Relaxed structures from a DFT study of the fcc Cu(111) / 7.5 Si atoms per nm² / fcc Cu(111) junction

They can include metastable forms and reference structures, such as a clean host or a free molecule. Learned potentials proposed many of the starting structures, and made any amorphous part.

One of the parted halves (Cu58Si2), relaxed in r2SCAN with the first 24 atoms held:
60
Lattice="8.7585 0 0 -4.3793 7.5851 0 0 0 34" pbc="T T F"
Cu 2.92 0 6.5
Cu 7.299 0 6.5
Cu 0.73 1.264 6.5
Cu 5.109 1.264 6.5
Cu -1.46 2.528 6.5
Cu 2.92 2.528 6.5
Cu 0.73 3.793 6.5
Cu 5.109 3.793 6.5
Cu -1.46 5.057 6.5
Cu 2.92 5.057 6.5
Cu -3.649 6.321 6.5
Cu 0.73 6.321 6.5
Cu 1.46 0 8.564
Cu 5.839 0 8.564
Cu -0.73 1.264 8.564
Cu 3.649 1.264 8.564
Cu 1.46 2.528 8.564
Cu 5.839 2.528 8.564
Cu -0.73 3.793 8.564
Cu 3.649 3.793 8.564
Cu -2.92 5.057 8.564
Cu 1.46 5.057 8.564
Cu -0.73 6.321 8.564
Cu 3.649 6.321 8.564
Cu 0.012 0.008 10.613
Cu 4.391 0.01 10.614
Cu 2.2 1.268 10.631
Cu 6.581 1.269 10.631
Cu 0.008 2.533 10.631
Cu 4.388 2.533 10.63
Cu -2.177 3.798 10.63
Cu 2.202 3.797 10.63
Cu 0.013 5.057 10.612
Cu 4.392 5.056 10.614
Cu -2.184 6.326 10.613
Cu 2.196 6.326 10.612
Cu 0.754 1.268 12.685
Cu 5.135 1.27 12.685
Cu -1.43 2.536 12.706
Cu 2.949 2.535 12.705
Cu 0.757 3.804 12.683
Cu 5.136 3.802 12.683
Cu -1.446 5.075 12.68
Cu 2.934 5.076 12.68
Cu -3.65 6.329 12.669
Cu 0.728 6.329 12.667
Cu -1.447 7.583 12.682
Cu 2.934 7.582 12.68
Cu 1.476 2.537 14.714
Cu 5.856 2.538 14.718
Cu -0.709 3.834 14.749
Cu 3.67 3.834 14.747
Cu -0.709 1.241 14.751
Cu 3.668 1.238 14.751
Cu -2.902 5.097 14.772
Cu 1.476 5.096 14.77
Si -0.716 6.329 14.751
Si 3.663 6.329 14.751
Cu -2.903 7.564 14.776
Cu 1.476 7.562 14.773

One of the parted halves (Cu57Si3), relaxed in r2SCAN with the first 24 atoms held:
60
Lattice="8.7585 0 0 -4.3793 7.5851 0 0 0 34" pbc="T T F"
Cu 0.034 0.001 23.045
Cu 4.414 0.001 23.045
Cu 2.224 1.265 23.045
Cu 6.603 1.265 23.045
Cu 0.034 2.529 23.045
Cu 4.414 2.529 23.045
Cu -2.155 3.794 23.045
Cu 2.224 3.794 23.045
Cu 0.034 5.058 23.045
Cu 4.414 5.058 23.045
Cu -2.155 6.322 23.045
Cu 2.224 6.322 23.045
Cu 1.494 0.001 25.109
Cu 5.873 0.001 25.109
Cu -0.695 1.265 25.109
Cu 3.684 1.265 25.109
Cu 1.494 2.529 25.109
Cu 5.873 2.529 25.109
Cu -0.695 3.794 25.109
Cu 3.684 3.794 25.109
Cu -2.885 5.058 25.109
Cu 1.494 5.058 25.109
Cu -0.695 6.322 25.109
Cu 3.684 6.322 25.109
Cu 2.995 0.018 16.843
Cu 7.321 0.019 16.846
Cu 0.776 1.304 16.841
Cu 5.156 1.261 16.811
Cu 0.777 3.796 16.812
Cu 5.158 3.753 16.84
Cu -1.386 5.04 16.843
Cu 2.941 5.038 16.846
Si -1.412 2.528 16.88
Si 2.968 2.528 16.879
Cu -3.601 6.321 16.894
Si 0.777 6.321 16.887
Cu 1.505 0.002 18.912
Cu -0.683 1.268 18.927
Cu 3.694 1.285 18.936
Cu 1.522 2.542 18.935
Cu 5.901 2.516 18.934
Cu -0.685 3.772 18.937
Cu 3.696 3.789 18.926
Cu -2.875 5.055 18.913
Cu 1.489 5.069 18.938
Cu -0.685 6.321 18.924
Cu 3.695 6.322 18.915
Cu 1.489 7.575 18.937
Cu 2.958 0.001 20.985
Cu 0.776 1.264 20.986
Cu 5.152 1.265 20.995
Cu -1.414 2.526 20.996
Cu 2.965 2.533 20.996
Cu 0.772 3.795 20.996
Cu 5.154 3.795 20.984
Cu -1.422 5.057 20.985
Cu 2.965 5.061 20.986
Cu -3.606 6.322 20.977
Cu 0.769 6.322 20.996
Cu 2.964 7.584 20.986

One of the parted halves (Cu59Si), relaxed in r2SCAN with the first 24 atoms held:
60
Lattice="8.7585 0 0 -4.3793 7.5851 0 0 0 34" pbc="T T F"
Cu 2.92 0 6.5
Cu 7.299 0 6.5
Cu 0.73 1.264 6.5
Cu 5.109 1.264 6.5
Cu -1.46 2.528 6.5
Cu 2.92 2.528 6.5
Cu 0.73 3.793 6.5
Cu 5.109 3.793 6.5
Cu -1.46 5.057 6.5
Cu 2.92 5.057 6.5
Cu -3.649 6.321 6.5
Cu 0.73 6.321 6.5
Cu 1.46 0 8.564
Cu 5.839 0 8.564
Cu -0.73 1.264 8.564
Cu 3.649 1.264 8.564
Cu 1.46 2.528 8.564
Cu 5.839 2.528 8.564
Cu -0.73 3.793 8.564
Cu 3.649 3.793 8.564
Cu -2.92 5.057 8.564
Cu 1.46 5.057 8.564
Cu -0.73 6.321 8.564
Cu 3.649 6.321 8.564
Cu 2.192 1.26 10.628
Cu 6.57 1.259 10.625
Cu -0.001 2.526 10.625
Cu 4.379 2.521 10.626
Cu -2.187 3.787 10.628
Cu 2.191 3.788 10.626
Cu -0.001 5.05 10.627
Cu 4.382 5.048 10.609
Cu -2.189 6.317 10.627
Cu 2.186 6.316 10.609
Cu -4.377 7.584 10.609
Cu -0.001 7.581 10.626
Cu 5.121 1.247 12.69
Cu 0.74 1.264 12.676
Cu -1.448 2.514 12.695
Cu 2.932 2.529 12.695
Cu 0.741 3.795 12.691
Cu 5.117 3.777 12.676
Cu -1.465 5.049 12.692
Cu 2.932 5.06 12.67
Cu 0.727 6.313 12.676
Cu 5.101 6.313 12.666
Cu -1.464 7.577 12.693
Cu 2.933 7.568 12.669
Cu 8.033 1.227 14.75
Cu 3.653 1.256 14.725
Cu 1.463 2.517 14.72
Cu 5.84 2.523 14.721
Cu -0.726 3.782 14.725
Cu 3.654 3.814 14.749
Cu 1.488 5.063 14.741
Cu 5.814 5.061 14.739
Cu -0.725 6.311 14.719
Cu -2.944 7.564 14.742
Cu 1.489 7.561 14.74
Si 3.653 6.314 14.753

One of the parted halves (Cu56Si4), relaxed in r2SCAN with the first 24 atoms held:
60
Lattice="8.7585 0 0 -4.3793 7.5851 0 0 0 34" pbc="T T F"
Cu 0.034 0.001 23.045
Cu 4.414 0.001 23.045
Cu 2.224 1.265 23.045
Cu 6.603 1.265 23.045
Cu 0.034 2.529 23.045
Cu 4.414 2.529 23.045
Cu -2.155 3.794 23.045
Cu 2.224 3.794 23.045
Cu 0.034 5.058 23.045
Cu 4.414 5.058 23.045
Cu -2.155 6.322 23.045
Cu 2.224 6.322 23.045
Cu 1.494 0.001 25.109
Cu 5.873 0.001 25.109
Cu -0.695 1.265 25.109
Cu 3.684 1.265 25.109
Cu 1.494 2.529 25.109
Cu 5.873 2.529 25.109
Cu -0.695 3.794 25.109
Cu 3.684 3.794 25.109
Cu -2.885 5.058 25.109
Cu 1.494 5.058 25.109
Cu -0.695 6.322 25.109
Cu 3.684 6.322 25.109
Cu 0.043 0.011 16.811
Cu 4.42 0.01 16.805
Cu 0.041 2.543 16.81
Cu 4.421 2.54 16.807
Cu -2.148 3.8 16.809
Cu 2.232 3.805 16.809
Cu -2.147 6.333 16.808
Cu 2.232 6.336 16.807
Si 2.232 1.276 16.878
Si 6.609 1.276 16.877
Si 0.042 5.068 16.876
Si 4.422 5.068 16.877
Cu 1.51 0.018 18.932
Cu 5.889 0.019 18.929
Cu -0.694 1.273 18.927
Cu 3.683 1.273 18.926
Cu 1.51 2.528 18.93
Cu 5.888 2.526 18.93
Cu -0.68 3.811 18.93
Cu 3.7 3.811 18.928
Cu -2.883 5.064 18.926
Cu 1.494 5.065 18.925
Cu -0.68 6.32 18.928
Cu 3.699 6.321 18.929
Cu 0.762 1.27 20.988
Cu 5.141 1.27 20.986
Cu -1.412 2.54 20.987
Cu 2.969 2.541 20.986
Cu 0.779 3.792 20.987
Cu 5.158 3.792 20.987
Cu -1.426 5.062 20.988
Cu 2.952 5.062 20.987
Cu -3.601 6.334 20.987
Cu 0.779 6.333 20.985
Cu -1.411 7.583 20.987
Cu 2.967 7.583 20.986

One of the parted halves (Cu58Si2), relaxed in r2SCAN with the first 24 atoms held:
60
Lattice="8.7585 0 0 -4.3793 7.5851 0 0 0 34" pbc="T T F"
Cu 2.92 0 6.5
Cu 7.299 0 6.5
Cu 0.73 1.264 6.5
Cu 5.109 1.264 6.5
Cu -1.46 2.528 6.5
Cu 2.92 2.528 6.5
Cu 0.73 3.793 6.5
Cu 5.109 3.793 6.5
Cu -1.46 5.057 6.5
Cu 2.92 5.057 6.5
Cu -3.649 6.321 6.5
Cu 0.73 6.321 6.5
Cu 1.46 0 8.564
Cu 5.839 0 8.564
Cu -0.73 1.264 8.564
Cu 3.649 1.264 8.564
Cu 1.46 2.528 8.564
Cu 5.839 2.528 8.564
Cu -0.73 3.793 8.564
Cu 3.649 3.793 8.564
Cu -2.92 5.057 8.564
Cu 1.46 5.057 8.564
Cu -0.73 6.321 8.564
Cu 3.649 6.321 8.564
Cu 0.011 0.004 10.613
Cu 4.39 0.004 10.613
Cu 2.201 1.262 10.63
Cu 6.58 1.264 10.631
Cu 0.007 2.527 10.63
Cu 4.387 2.529 10.629
Cu -2.178 3.794 10.63
Cu 2.201 3.791 10.632
Cu 0.011 5.052 10.613
Cu 4.391 5.053 10.612
Cu -2.184 6.32 10.612
Cu 2.194 6.32 10.613
Cu 0.754 1.26 12.683
Cu 5.133 1.261 12.682
Cu -1.431 2.528 12.705
Cu 2.949 2.527 12.705
Cu 0.754 3.794 12.684
Cu 5.134 3.796 12.682
Cu -1.447 5.066 12.681
Cu 2.931 5.067 12.679
Cu 0.727 6.319 12.668
Cu 5.106 6.319 12.668
Cu -1.448 7.572 12.68
Cu 2.932 7.573 12.682
Cu 3.664 1.229 14.747
Cu 8.045 1.232 14.749
Cu 1.475 2.527 14.714
Cu 5.85 2.528 14.713
Cu 3.666 3.828 14.747
Cu -0.711 3.824 14.75
Cu -2.901 5.087 14.772
Cu 1.476 5.087 14.772
Si -0.717 6.32 14.75
Si 3.662 6.32 14.751
Cu -2.905 7.553 14.769
Cu 1.473 7.554 14.77

One of the parted halves (Cu57Si3), relaxed in r2SCAN with the first 24 atoms held:
60
Lattice="8.7585 0 0 -4.3793 7.5851 0 0 0 34" pbc="T T F"
Cu 0.034 0.001 23.045
Cu 4.414 0.001 23.045
Cu 2.224 1.265 23.045
Cu 6.603 1.265 23.045
Cu 0.034 2.529 23.045
Cu 4.414 2.529 23.045
Cu -2.155 3.794 23.045
Cu 2.224 3.794 23.045
Cu 0.034 5.058 23.045
Cu 4.414 5.058 23.045
Cu -2.155 6.322 23.045
Cu 2.224 6.322 23.045
Cu 1.494 0.001 25.109
Cu 5.873 0.001 25.109
Cu -0.695 1.265 25.109
Cu 3.684 1.265 25.109
Cu 1.494 2.529 25.109
Cu 5.873 2.529 25.109
Cu -0.695 3.794 25.109
Cu 3.684 3.794 25.109
Cu -2.885 5.058 25.109
Cu 1.494 5.058 25.109
Cu -0.695 6.322 25.109
Cu 3.684 6.322 25.109
Cu 7.346 0.003 16.811
Cu 0.75 1.246 16.847
Cu 5.183 1.247 16.843
Cu 0.751 3.812 16.847
Cu 5.184 3.809 16.844
Cu -1.414 5.053 16.811
Cu 2.965 5.096 16.84
Cu -1.412 7.545 16.84
Si -1.413 2.528 16.888
Cu 2.967 2.528 16.896
Si -3.603 6.321 16.879
Si 0.778 6.321 16.881
Cu -0.701 1.275 18.938
Cu 3.694 1.261 18.913
Cu 1.505 2.529 18.915
Cu 5.884 2.528 18.924
Cu -0.702 3.782 18.939
Cu 3.694 3.794 18.913
Cu -2.875 5.077 18.937
Cu 1.506 5.061 18.927
Cu -0.668 6.309 18.934
Cu 3.712 6.334 18.934
Cu -2.873 7.58 18.925
Cu 1.505 7.564 18.936
Cu 2.964 0.001 20.985
Cu 7.341 0.001 20.995
Cu 0.776 1.267 20.987
Cu 5.147 1.264 20.985
Cu -1.42 2.529 20.996
Cu 2.963 2.529 20.978
Cu 0.775 3.791 20.988
Cu 5.147 3.793 20.984
Cu -1.418 5.056 20.995
Cu 2.966 5.057 20.985
Cu -3.604 6.325 20.995
Cu 0.776 6.318 20.996

One of the parted halves (Cu67Si5), relaxed in r2SCAN with the first 24 atoms held:
72
Lattice="8.7585 0 0 -4.3793 7.5851 0 0 0 34" pbc="T T F"
Cu 2.92 0 6.5
Cu 7.299 0 6.5
Cu 0.73 1.264 6.5
Cu 5.109 1.264 6.5
Cu -1.46 2.528 6.5
Cu 2.92 2.528 6.5
Cu 0.73 3.793 6.5
Cu 5.109 3.793 6.5
Cu -1.46 5.057 6.5
Cu 2.92 5.057 6.5
Cu -3.649 6.321 6.5
Cu 0.73 6.321 6.5
Cu 1.46 0 8.564
Cu 5.839 0 8.564
Cu -0.73 1.264 8.564
Cu 3.649 1.264 8.564
Cu 1.46 2.528 8.564
Cu 5.839 2.528 8.564
Cu -0.73 3.793 8.564
Cu 3.649 3.793 8.564
Cu -2.92 5.057 8.564
Cu 1.46 5.057 8.564
Cu -0.73 6.321 8.564
Cu 3.649 6.321 8.564
Cu 4.38 0 10.62
Cu 2.195 1.267 10.621
Cu 6.574 1.266 10.625
Cu 0.001 2.528 10.624
Cu 4.38 2.53 10.624
Cu -2.185 3.792 10.621
Cu 2.195 3.792 10.624
Cu 0.001 5.058 10.62
Cu 4.385 5.06 10.619
Cu -2.182 6.322 10.621
Cu 2.193 6.322 10.623
Cu -4.374 7.583 10.619
Cu 2.923 0.004 12.693
Cu 7.312 0.003 12.691
Cu 0.746 1.274 12.688
Cu 5.12 1.263 12.69
Cu -1.451 2.532 12.689
Cu 2.928 2.528 12.688
Cu 0.742 3.797 12.69
Cu 5.124 3.785 12.688
Cu -1.455 5.056 12.693
Cu 2.933 5.057 12.691
Cu -3.631 6.322 12.679
Cu 0.719 6.322 12.671
Cu -0.716 6.322 14.749
Si 3.655 6.321 14.689
Cu 3.642 1.276 14.752
Cu 8.014 1.261 14.756
Cu 1.467 2.523 14.756
Cu 5.847 2.536 14.756
Cu -0.738 3.783 14.751
Cu 3.635 3.797 14.756
Cu 1.462 5.074 14.757
Cu 5.812 5.079 14.772
Cu -2.946 7.564 14.773
Cu 1.462 7.569 14.758
Si -1.453 2.531 16.802
Si 2.927 2.528 16.803
Cu 2.938 5.071 16.848
Si 0.687 6.322 16.825
Cu 2.939 7.574 16.849
Cu 2.909 0.006 16.875
Cu 5.116 1.241 16.876
Cu 0.736 1.295 16.893
Cu 0.736 3.817 16.875
Cu 5.115 3.765 16.894
Cu -1.47 5.054 16.874
Si -3.642 6.322 16.876

One of the parted halves (Cu48), relaxed in r2SCAN with the first 24 atoms held:
48
Lattice="8.7585 0 0 -4.3793 7.5851 0 0 0 34" pbc="T T F"
Cu 0.034 0.001 23.045
Cu 4.414 0.001 23.045
Cu 2.224 1.265 23.045
Cu 6.603 1.265 23.045
Cu 0.034 2.529 23.045
Cu 4.414 2.529 23.045
Cu -2.155 3.794 23.045
Cu 2.224 3.794 23.045
Cu 0.034 5.058 23.045
Cu 4.414 5.058 23.045
Cu -2.155 6.322 23.045
Cu 2.224 6.322 23.045
Cu 1.494 0.001 25.109
Cu 5.873 0.001 25.109
Cu -0.695 1.265 25.109
Cu 3.684 1.265 25.109
Cu 1.494 2.529 25.109
Cu 5.873 2.529 25.109
Cu -0.695 3.794 25.109
Cu 3.684 3.794 25.109
Cu -2.885 5.058 25.109
Cu 1.494 5.058 25.109
Cu -0.695 6.322 25.109
Cu 3.684 6.322 25.109
Cu 1.51 0.001 18.96
Cu 5.889 0.001 18.959
Cu -0.679 1.265 18.958
Cu 3.699 1.265 18.959
Cu 1.51 2.53 18.96
Cu 5.89 2.529 18.958
Cu -0.68 3.793 18.96
Cu 3.699 3.793 18.959
Cu -2.868 5.057 18.959
Cu 1.51 5.058 18.959
Cu -0.679 6.322 18.96
Cu 3.699 6.321 18.96
Cu 2.963 0.001 20.996
Cu 7.342 0.001 20.996
Cu 0.773 1.265 20.995
Cu 5.152 1.265 20.995
Cu -1.417 2.529 20.995
Cu 2.962 2.53 20.996
Cu 0.772 3.794 20.996
Cu 5.152 3.793 20.995
Cu -1.416 5.058 20.996
Cu 2.963 5.058 20.996
Cu -3.606 6.322 20.995
Cu 0.774 6.322 20.996
